Relaxed point defects in GeSb4Te7 (P-3m1)

Each is one defect in a periodic cell, named by the atoms that it adds and removes. Nearby atoms may have rearranged, and its site needn't be the most stable one. Unless it was free, the lattice is the bulk crystal's, which may come from another functional.

Sb in place of one Te atom (Ge7Sb29Te48, charge -1), relaxed in r2SCAN+rVV10:
84
Lattice="-8.5406 -7.3964 0 2.1351 -11.0946 0 -2.1351 -3.6982 24.0557" pbc="T T T"
Te -6.411 -13.556 1.665
Te -2.142 -13.553 1.665
Te -4.279 -9.852 1.665
Te -0.007 -9.856 1.664
Te -6.411 -6.16 1.661
Te -2.14 -6.154 1.665
Te -0.004 -2.462 1.663
Sb -6.414 -16.029 3.677
Sb -4.279 -12.33 3.673
Sb -0.008 -12.327 3.675
Sb -6.413 -8.629 3.677
Sb -2.141 -8.629 3.676
Sb -4.279 -4.935 3.674
Sb -0.006 -4.932 3.674
Te -6.438 -18.477 5.374
Te -4.301 -14.773 5.369
Te -6.432 -11.078 5.372
Te -2.165 -11.079 5.369
Te -4.301 -7.38 5.374
Te -0.029 -7.385 5.37
Te -2.164 -3.684 5.37
Te -4.252 -17.252 8.345
Te -6.397 -13.561 8.332
Te -2.104 -13.553 8.337
Te -8.513 -9.869 8.34
Te 0.018 -9.864 8.335
Te -2.115 -6.17 8.335
Te -4.246 -9.859 8.354
Sb -6.406 -16.008 10.028
Sb -8.521 -12.336 10.034
Sb 0.011 -12.29 10.044
Sb -4.294 -4.917 10.045
Sb -4.227 -12.295 10.093
Sb -6.414 -8.656 10.106
Sb -2.166 -8.589 10.105
Te -6.406 -18.474 12.021
Te -8.53 -14.787 12.029
Te -4.277 -14.79 12.015
Te -6.404 -11.079 11.985
Te -2.139 -11.104 11.988
Te -4.273 -7.385 11.99
Te -2.135 -3.696 12.021
Sb -2.135 -13.559 13.946
Sb -8.537 -9.866 13.943
Sb -4.271 -9.869 13.948
Sb -2.138 -6.176 13.951
Sb -4.347 -17.208 14.129
Sb -6.409 -13.653 14.115
Sb 0.076 -9.816 14.119
Te -2.147 -16.001 15.706
Te -8.581 -12.315 15.696
Te -4.28 -12.309 15.702
Te -0.011 -12.334 15.7
Te -6.421 -8.631 15.7
Te -2.17 -8.62 15.703
Sb -6.424 -16.016 15.836
Te -6.37 -18.512 18.674
Te -8.512 -14.803 18.666
Te -4.231 -14.798 18.668
Te -6.371 -11.11 18.678
Te -2.098 -11.107 18.679
Te -4.239 -7.408 18.683
Te -2.1 -3.711 18.678
Sb -8.529 -17.258 20.372
Sb -4.26 -17.254 20.369
Sb -6.393 -13.559 20.367
Sb -2.124 -13.558 20.373
Sb -8.53 -9.862 20.377
Sb -4.258 -9.859 20.378
Sb -2.126 -6.159 20.371
Te -8.531 -19.727 22.375
Te -6.395 -16.031 22.378
Te -2.13 -16.029 22.376
Te -8.529 -12.335 22.379
Te -4.261 -12.328 22.375
Te -6.396 -8.631 22.375
Te -2.125 -8.634 22.377
Ge -8.535 -14.79 24.048
Ge -4.27 -14.796 24.048
Ge -2.135 -11.092 24.05
Ge -6.406 -18.488 24.053
Ge -6.403 -11.097 24.052
Ge -4.271 -7.397 24.052
Ge -2.134 -3.7 24.053

Sb in place of one Ge atom (Ge6Sb29Te49, charge +1), relaxed in r2SCAN+rVV10:
84
Lattice="-8.5406 -7.3964 0 2.1351 -11.0946 0 -2.1351 -3.6982 24.0557" pbc="T T T"
Ge -4.262 -14.764 0.001
Ge -0.024 -7.363 0.001
Te -6.421 -13.56 1.675
Te -2.149 -13.557 1.679
Te -4.287 -9.856 1.68
Te -0.069 -9.825 1.705
Te -2.149 -6.159 1.681
Te -6.364 -6.133 1.704
Te -0.009 -2.522 1.703
Sb -6.415 -16.032 3.701
Sb -4.288 -12.329 3.678
Sb -0.016 -12.325 3.696
Sb -6.43 -8.637 3.707
Sb -2.197 -8.624 3.727
Sb -0.005 -4.975 3.727
Sb -4.259 -4.9 3.732
Te -6.448 -18.478 5.391
Te -4.307 -14.771 5.382
Te -6.436 -11.086 5.39
Te -2.178 -11.087 5.386
Te -4.323 -7.379 5.41
Te -0.038 -7.41 5.408
Te -2.158 -3.674 5.409
Te -4.25 -17.263 8.345
Te -6.385 -13.563 8.339
Te -2.115 -13.566 8.344
Te -8.519 -9.865 8.344
Te -4.251 -9.869 8.346
Te 0.017 -9.875 8.34
Te -2.116 -6.169 8.34
Sb -6.409 -16.014 10.053
Sb -8.541 -12.319 10.057
Sb -4.269 -12.319 10.062
Sb -0.001 -12.324 10.06
Sb -6.404 -8.622 10.063
Sb -2.133 -8.622 10.057
Sb -4.269 -4.921 10.06
Te -6.408 -18.492 12.027
Te -4.273 -14.795 12.025
Te -6.406 -11.097 12.027
Te -2.135 -11.095 12.028
Te -4.269 -7.396 12.029
Te 0 -7.397 12.028
Te -2.134 -3.699 12.027
Sb -4.272 -17.268 13.994
Sb -6.408 -13.568 13.998
Sb -2.137 -13.568 13.992
Sb -8.542 -9.865 13.993
Sb -4.272 -9.871 13.993
Sb 0 -9.87 13.996
Sb -2.133 -6.177 13.999
Te -6.427 -16.022 15.714
Te -8.561 -12.317 15.712
Te -4.29 -12.323 15.71
Te -0.022 -12.325 15.71
Te -6.427 -8.625 15.71
Te -2.156 -8.628 15.714
Te -4.291 -4.927 15.709
Te -6.393 -18.517 18.636
Te -8.518 -14.784 18.644
Te -4.229 -14.81 18.632
Te -6.375 -11.102 18.66
Te -2.114 -11.101 18.657
Te -4.242 -7.419 18.665
Te -2.103 -3.712 18.657
Sb -4.294 -17.288 20.317
Sb -8.548 -17.213 20.328
Sb -6.358 -13.562 20.322
Sb -2.125 -13.55 20.338
Sb -8.538 -9.865 20.351
Sb -4.264 -9.856 20.377
Sb -2.138 -6.156 20.352
Te -8.541 -19.668 22.344
Te -2.187 -16.059 22.347
Te -8.482 -12.365 22.345
Te -6.401 -16.033 22.37
Te -4.263 -12.337 22.373
Te -6.404 -8.634 22.373
Te -2.131 -8.63 22.375
Ge -6.375 -11.099 24.05
Ge -4.303 -7.42 24.05
Ge -8.526 -14.823 24.052
Ge -4.312 -14.786 24.053
Sb -0.007 -14.791 24.051

Ge in place of one Te atom (Ge8Sb28Te48, charge -2), relaxed in r2SCAN+rVV10:
84
Lattice="-8.5406 -7.3964 0 2.1351 -11.0946 0 -2.1351 -3.6982 24.0557" pbc="T T T"
Te -6.41 -13.555 1.662
Te -2.144 -13.554 1.659
Te -4.277 -9.851 1.662
Te -0.003 -9.859 1.659
Te -6.411 -6.16 1.657
Te -2.14 -6.153 1.664
Te -0.002 -2.463 1.659
Sb -6.415 -16.028 3.684
Sb -4.28 -12.329 3.68
Sb -0.008 -12.326 3.68
Sb -6.412 -8.629 3.685
Sb -2.137 -8.631 3.683
Sb -4.28 -4.937 3.679
Sb -0.007 -4.93 3.681
Te -6.436 -18.477 5.383
Te -4.302 -14.773 5.377
Te -6.429 -11.075 5.384
Te -2.164 -11.08 5.381
Te -4.298 -7.378 5.384
Te -0.025 -7.386 5.379
Te -2.164 -3.686 5.379
Te -4.256 -17.259 8.346
Te -6.395 -13.557 8.333
Te -2.102 -13.557 8.335
Te -8.509 -9.877 8.338
Te 0.007 -9.861 8.342
Te -2.111 -6.174 8.337
Te -4.246 -9.856 8.355
Sb -6.405 -16.008 10.014
Sb -8.516 -12.361 10.037
Sb 0.025 -12.279 10.044
Sb -4.197 -12.281 10.118
Sb -6.422 -8.684 10.141
Sb -2.194 -8.567 10.14
Sb -4.321 -4.911 10.053
Te -6.408 -18.48 12.009
Te -8.532 -14.785 12.024
Te -4.275 -14.785 12.004
Te -6.401 -11.103 11.995
Te -2.125 -11.092 11.998
Te -4.297 -7.376 12
Te -2.139 -3.698 12.023
Sb -2.135 -13.55 13.932
Sb -8.532 -9.868 13.929
Sb -4.273 -9.872 13.946
Sb -2.144 -6.182 13.941
Sb -6.415 -13.783 14.247
Sb -4.453 -17.142 14.256
Sb 0.19 -9.749 14.251
Te -2.163 -15.993 15.706
Te -8.586 -12.331 15.692
Te -4.28 -12.32 15.702
Te 0.001 -12.329 15.697
Te -6.433 -8.625 15.702
Te -2.156 -8.613 15.703
Ge -6.431 -16.01 15.89
Te -6.374 -18.488 18.626
Te -8.483 -14.819 18.616
Te -4.253 -14.805 18.627
Te -6.369 -11.108 18.66
Te -2.1 -11.108 18.661
Te -4.237 -7.41 18.663
Te -2.099 -3.712 18.659
Sb -8.524 -17.256 20.341
Sb -4.265 -17.25 20.338
Sb -6.394 -13.56 20.338
Sb -2.135 -13.569 20.34
Sb -8.529 -9.842 20.343
Sb -2.108 -6.167 20.331
Sb -4.255 -9.856 20.369
Te -8.535 -19.729 22.359
Te -6.395 -16.031 22.367
Te -2.128 -16.034 22.36
Te -8.527 -12.332 22.361
Te -4.26 -12.328 22.364
Te -6.397 -8.63 22.361
Te -2.122 -8.635 22.368
Ge -6.415 -18.491 24.045
Ge -8.53 -14.78 24.037
Ge -4.265 -14.802 24.039
Ge -10.671 -11.097 24.038
Ge -6.405 -11.096 24.041
Ge -2.134 -11.09 24.039
Ge -4.27 -7.397 24.046

Ge in place of one Te atom (Ge8Sb28Te48, charge -1, atomic moments summing to 0.6 μB), relaxed in r2SCAN+rVV10:
84
Lattice="-8.5406 -7.3964 0 2.1351 -11.0946 0 -2.1351 -3.6982 24.0557" pbc="T T T"
Te -6.413 -13.553 1.656
Te -2.143 -13.558 1.659
Te -4.278 -9.855 1.658
Te -0.004 -9.859 1.655
Te -6.412 -6.158 1.654
Te -2.139 -6.155 1.66
Te -0.005 -2.457 1.655
Sb -6.412 -16.029 3.675
Sb -4.282 -12.33 3.677
Sb -0.007 -12.325 3.676
Sb -6.412 -8.63 3.682
Sb -2.138 -8.629 3.681
Sb -4.276 -4.937 3.675
Sb -0.009 -4.93 3.673
Te -6.434 -18.479 5.378
Te -4.302 -14.778 5.369
Te -6.436 -11.08 5.377
Te -2.163 -11.083 5.377
Te -4.297 -7.385 5.383
Te -0.025 -7.385 5.373
Te -2.167 -3.687 5.374
Te -6.391 -13.559 8.339
Te -2.104 -13.558 8.342
Te -8.509 -9.872 8.344
Te 0.014 -9.856 8.346
Te -2.106 -6.17 8.344
Te -4.252 -17.262 8.352
Te -4.246 -9.865 8.357
Sb -6.402 -16.014 10.017
Sb -8.518 -12.369 10.044
Sb 0.037 -12.281 10.046
Sb -4.192 -12.29 10.121
Sb -6.412 -8.679 10.137
Sb -2.186 -8.571 10.14
Sb -4.316 -4.908 10.059
Te -6.404 -18.481 12.018
Te -8.53 -14.786 12.031
Te -4.273 -14.787 12.013
Te -6.401 -11.107 12.014
Te -2.12 -11.088 12.011
Te -4.292 -7.377 12.012
Te -2.135 -3.697 12.035
Sb -2.14 -13.569 13.931
Sb -8.523 -9.86 13.925
Sb -4.273 -9.87 13.943
Sb -2.133 -6.188 13.934
Sb -4.444 -17.147 14.271
Sb -6.414 -13.755 14.281
Sb 0.162 -9.784 14.276
Te -2.155 -16.011 15.708
Te -8.58 -12.331 15.699
Te -4.285 -12.326 15.705
Te -0.002 -12.335 15.701
Te -6.421 -8.622 15.7
Te -2.153 -8.628 15.703
Ge -6.432 -16.022 15.874
Te -6.375 -18.468 18.614
Te -8.491 -14.808 18.62
Te -4.265 -14.804 18.617
Te -6.378 -11.098 18.656
Te -2.108 -11.101 18.659
Te -4.239 -7.405 18.663
Te -2.106 -3.703 18.654
Sb -8.523 -17.25 20.335
Sb -4.268 -17.244 20.337
Sb -6.395 -13.561 20.335
Sb -2.134 -13.556 20.336
Sb -8.532 -9.842 20.333
Sb -2.12 -6.165 20.338
Sb -4.263 -9.855 20.371
Te -8.54 -19.725 22.353
Te -6.398 -16.025 22.359
Te -2.13 -16.03 22.357
Te -8.524 -12.318 22.353
Te -4.262 -12.331 22.36
Te -6.403 -8.628 22.357
Te -2.124 -8.631 22.361
Ge -6.413 -18.486 24.042
Ge -8.53 -14.779 24.037
Ge -4.267 -14.797 24.045
Ge -10.669 -11.095 24.031
Ge -6.405 -11.096 24.04
Ge -2.137 -11.094 24.032
Ge -4.268 -7.396 24.038

Ge in place of one Sb atom (Ge17Sb63Te112, charge -1), relaxed in r2SCAN+rVV10:
192
Lattice="17.0812 0 0 8.5406 14.7928 0 0 0 24.0557" pbc="T T T"
Ge 0.004 0.009 0.017
Ge 8.532 0.003 0.017
Ge 6.398 3.69 0.005
Ge 10.671 3.689 0.006
Ge 14.952 3.688 0.017
Ge 19.203 3.693 0.019
Ge 17.076 7.345 0.05
Ge 8.534 7.393 0.004
Ge 12.808 7.392 0.006
Ge 21.341 7.398 0.006
Ge 10.675 11.092 0.008
Ge 14.936 11.089 0.015
Ge 19.216 11.09 0.016
Ge 23.481 11.098 0.006
Ge 4.222 0.022 0.05
Ge 12.853 0.023 0.052
Te 2.108 1.24 1.683
Te 6.396 1.224 1.678
Te 10.665 1.223 1.676
Te 14.963 1.238 1.684
Te 4.26 4.922 1.677
Te 8.532 4.92 1.676
Te 12.804 4.92 1.676
Te 17.077 4.901 1.683
Te 6.395 8.623 1.678
Te 10.668 8.62 1.677
Te 14.936 8.622 1.679
Te 19.206 8.623 1.679
Te 8.534 12.323 1.679
Te 12.804 12.316 1.681
Te 17.075 12.32 1.685
Te 21.341 12.319 1.677
Sb 4.225 2.476 3.697
Sb 8.535 2.471 3.688
Sb 12.85 2.472 3.692
Ge 17.079 2.466 3.714
Sb 14.954 6.122 3.691
Sb 19.196 6.122 3.691
Sb 6.393 6.161 3.69
Sb 10.675 6.157 3.69
Sb 8.537 9.87 3.69
Sb 12.8 9.857 3.687
Sb 17.073 9.854 3.683
Sb 21.346 9.859 3.689
Sb 10.648 13.593 3.694
Sb 14.935 13.566 3.68
Sb 19.221 13.569 3.685
Sb 23.507 13.59 3.694
Te 17.065 0.078 5.331
Te 15.009 3.648 5.332
Te 19.127 3.65 5.335
Te 4.246 0 5.392
Te 12.809 0.001 5.394
Te 6.38 3.69 5.386
Te 10.672 3.687 5.385
Te 8.526 7.39 5.386
Te 12.802 7.375 5.385
Te 17.065 7.372 5.388
Te 21.327 7.377 5.384
Te 10.658 11.097 5.388
Te 14.929 11.088 5.385
Te 19.199 11.088 5.385
Te 23.475 11.096 5.386
Te 17.065 14.787 5.385
Te 2.142 1.239 8.338
Te 6.413 1.239 8.338
Te 10.684 1.238 8.337
Te 14.955 1.239 8.338
Te 4.275 4.936 8.336
Te 8.55 4.936 8.337
Te 12.822 4.935 8.336
Te 17.089 4.935 8.337
Te 6.412 8.635 8.337
Te 10.686 8.634 8.337
Te 14.952 8.634 8.337
Te 19.224 8.634 8.337
Te 8.547 12.335 8.336
Te 12.818 12.333 8.338
Te 17.089 12.334 8.339
Te 21.359 12.333 8.338
Sb 4.271 2.47 10.044
Sb 8.542 2.47 10.047
Sb 12.813 2.47 10.044
Sb 17.082 2.469 10.047
Sb 6.405 6.165 10.042
Sb 10.68 6.165 10.043
Sb 14.947 6.166 10.045
Sb 19.217 6.166 10.045
Sb 8.542 9.867 10.042
Sb 12.811 9.864 10.048
Sb 17.082 9.864 10.047
Sb 21.352 9.864 10.047
Sb 10.675 13.563 10.045
Sb 14.947 13.563 10.047
Sb 19.218 13.563 10.048
Sb 23.488 13.563 10.045
Te 4.269 0.002 12.028
Te 8.541 0.002 12.03
Te 12.811 0.002 12.029
Te 17.08 0.002 12.028
Te 6.403 3.698 12.027
Te 10.677 3.698 12.028
Te 14.945 3.7 12.029
Te 19.216 3.701 12.028
Te 8.542 7.399 12.026
Te 12.814 7.398 12.027
Te 17.081 7.398 12.029
Te 21.349 7.397 12.026
Te 10.676 11.098 12.026
Te 14.948 11.097 12.028
Te 19.214 11.096 12.029
Te 23.484 11.097 12.027
Sb 2.135 1.233 14.011
Sb 6.406 1.233 14.012
Sb 10.675 1.233 14.013
Sb 14.945 1.232 14.012
Sb 4.27 4.931 14.012
Sb 8.54 4.931 14.009
Sb 12.809 4.931 14.012
Sb 17.081 4.931 14.012
Sb 6.405 8.629 14.009
Sb 10.675 8.629 14.009
Sb 14.946 8.63 14.013
Sb 19.216 8.63 14.012
Sb 8.54 12.326 14.011
Sb 12.811 12.327 14.012
Sb 17.081 12.328 14.014
Sb 21.351 12.327 14.012
Te 4.261 2.462 15.72
Te 8.531 2.463 15.721
Te 12.803 2.463 15.722
Te 17.073 2.462 15.722
Te 6.398 6.16 15.719
Te 10.665 6.161 15.718
Te 14.937 6.161 15.721
Te 19.208 6.16 15.72
Te 8.533 9.857 15.718
Te 12.801 9.858 15.719
Te 17.073 9.858 15.721
Te 21.343 9.857 15.72
Te 10.667 13.555 15.72
Te 14.937 13.556 15.721
Te 19.208 13.557 15.722
Te 23.48 13.554 15.721
Te 0.008 -0.001 18.679
Te 4.279 0 18.674
Te 12.818 0.004 18.674
Te 2.141 3.7 18.68
Te 6.408 3.699 18.68
Te 10.682 3.703 18.676
Te 14.954 3.702 18.677
Te 4.274 7.398 18.684
Te 8.547 7.398 18.676
Te 12.821 7.396 18.678
Te 17.091 7.401 18.675
Te 6.413 11.094 18.681
Te 10.683 11.093 18.679
Te 14.96 11.099 18.683
Te 19.22 11.098 18.685
Te 17.087 14.791 18.685
Sb 2.137 1.22 20.382
Sb 6.402 1.216 20.39
Sb 10.666 1.219 20.387
Sb 14.936 1.225 20.382
Sb 4.262 4.923 20.385
Sb 8.533 4.923 20.375
Sb 12.807 4.924 20.383
Sb 17.076 4.932 20.383
Sb 6.399 8.624 20.377
Sb 10.678 8.621 20.375
Sb 14.953 8.63 20.388
Sb 19.203 8.634 20.392
Sb 8.538 12.319 20.384
Sb 12.821 12.321 20.385
Sb 17.08 12.323 20.429
Sb 21.338 12.328 20.389
Te 4.269 2.463 22.386
Te 8.539 2.47 22.384
Te 12.813 2.469 22.386
Te 17.083 2.467 22.385
Te 6.402 6.163 22.387
Te 10.673 6.162 22.385
Te 14.941 6.166 22.385
Te 19.214 6.169 22.386
Te 8.542 9.862 22.385
Te 12.806 9.859 22.383
Te 17.076 9.86 22.382
Te 21.356 9.867 22.383
Te 10.675 13.557 22.385
Te 14.938 13.563 22.382
Te 19.221 13.565 22.382
Te 23.491 13.564 22.385

One interstitial Te atom (Ge7Sb28Te50, charge -1, atomic moments summing to 0.6 μB), relaxed in r2SCAN+rVV10:
85
Lattice="-8.5406 -7.3964 0 2.1351 -11.0945 0 -2.1351 -3.6982 24.0559" pbc="T T T"
Te -0.226 -2.684 1.128
Te -6.361 -6.029 1.436
Te -6.401 -13.603 1.52
Te -2.122 -13.563 1.509
Te -4.293 -9.851 1.519
Te 0.026 -9.89 1.523
Te -2.11 -6.17 1.504
Te -7.183 -8.676 3.279
Sb -2.176 -8.735 3.449
Sb -4.187 -12.333 3.532
Sb -4.205 -4.89 3.456
Sb -6.38 -15.937 3.585
Sb 0.058 -4.912 3.562
Sb 0.542 -12.207 3.77
Te -0.003 -7.323 5.148
Te -4.191 -14.783 5.203
Te -2.176 -11.096 5.196
Te -2.078 -3.63 5.244
Te -3.912 -7.217 5.379
Te -6.342 -11.569 5.497
Te -6.905 -17.932 5.874
Sb -6.47 -8.542 5.976
Te -2.144 -13.517 8.418
Te -4.275 -17.188 8.48
Te -6.423 -13.584 8.461
Te -8.577 -9.811 8.461
Te -4.278 -9.818 8.48
Te -0.153 -9.74 8.538
Te -2.115 -6.112 8.478
Sb -4.315 -12.297 10.141
Sb -6.479 -15.947 10.206
Sb -8.575 -12.277 10.162
Sb -0.085 -12.244 10.172
Sb -6.453 -8.567 10.187
Sb -2.212 -8.542 10.233
Sb -4.284 -4.843 10.151
Te -6.463 -18.467 12.135
Te -4.316 -14.757 12.11
Te -6.417 -11.05 12.12
Te -2.195 -11.045 12.124
Te -0.057 -7.333 12.138
Te -2.162 -3.649 12.107
Te -4.353 -7.314 12.163
Sb -4.324 -17.224 14.098
Sb -6.443 -13.521 14.106
Sb -2.181 -13.524 14.089
Sb -8.571 -9.825 14.074
Sb -4.319 -9.809 14.076
Sb -0.047 -9.811 14.101
Sb -2.199 -6.122 14.112
Te -6.482 -15.978 15.81
Te -2.22 -15.955 15.81
Te -8.596 -12.293 15.791
Te -4.315 -12.273 15.782
Te -0.059 -12.291 15.778
Te -6.475 -8.583 15.803
Te -2.198 -8.578 15.799
Te -6.4 -18.529 18.51
Te -6.397 -11.131 18.533
Te -2.108 -11.128 18.548
Te -4.264 -7.424 18.528
Te -2.153 -3.753 18.536
Te -8.521 -14.814 18.572
Te -4.261 -14.813 18.552
Sb -8.543 -17.282 20.233
Sb -4.322 -17.274 20.233
Sb -8.565 -9.899 20.223
Sb -4.303 -9.91 20.195
Sb -2.177 -6.17 20.246
Sb -6.381 -13.623 20.302
Sb -2.14 -13.592 20.322
Te -6.492 -8.707 22.129
Te -8.55 -19.767 22.22
Te -6.378 -16.01 22.18
Te -2.168 -16.042 22.195
Te -8.537 -12.351 22.234
Te -4.271 -12.335 22.221
Te -2.129 -8.7 22.196
Ge -8.636 -14.839 23.817
Ge -4.357 -7.591 23.752
Ge -2.189 -3.775 23.813
Ge -2.064 -11.17 23.937
Ge -6.435 -11.111 23.942
Ge -6.31 -18.508 23.985
Ge -4.351 -14.722 23.993
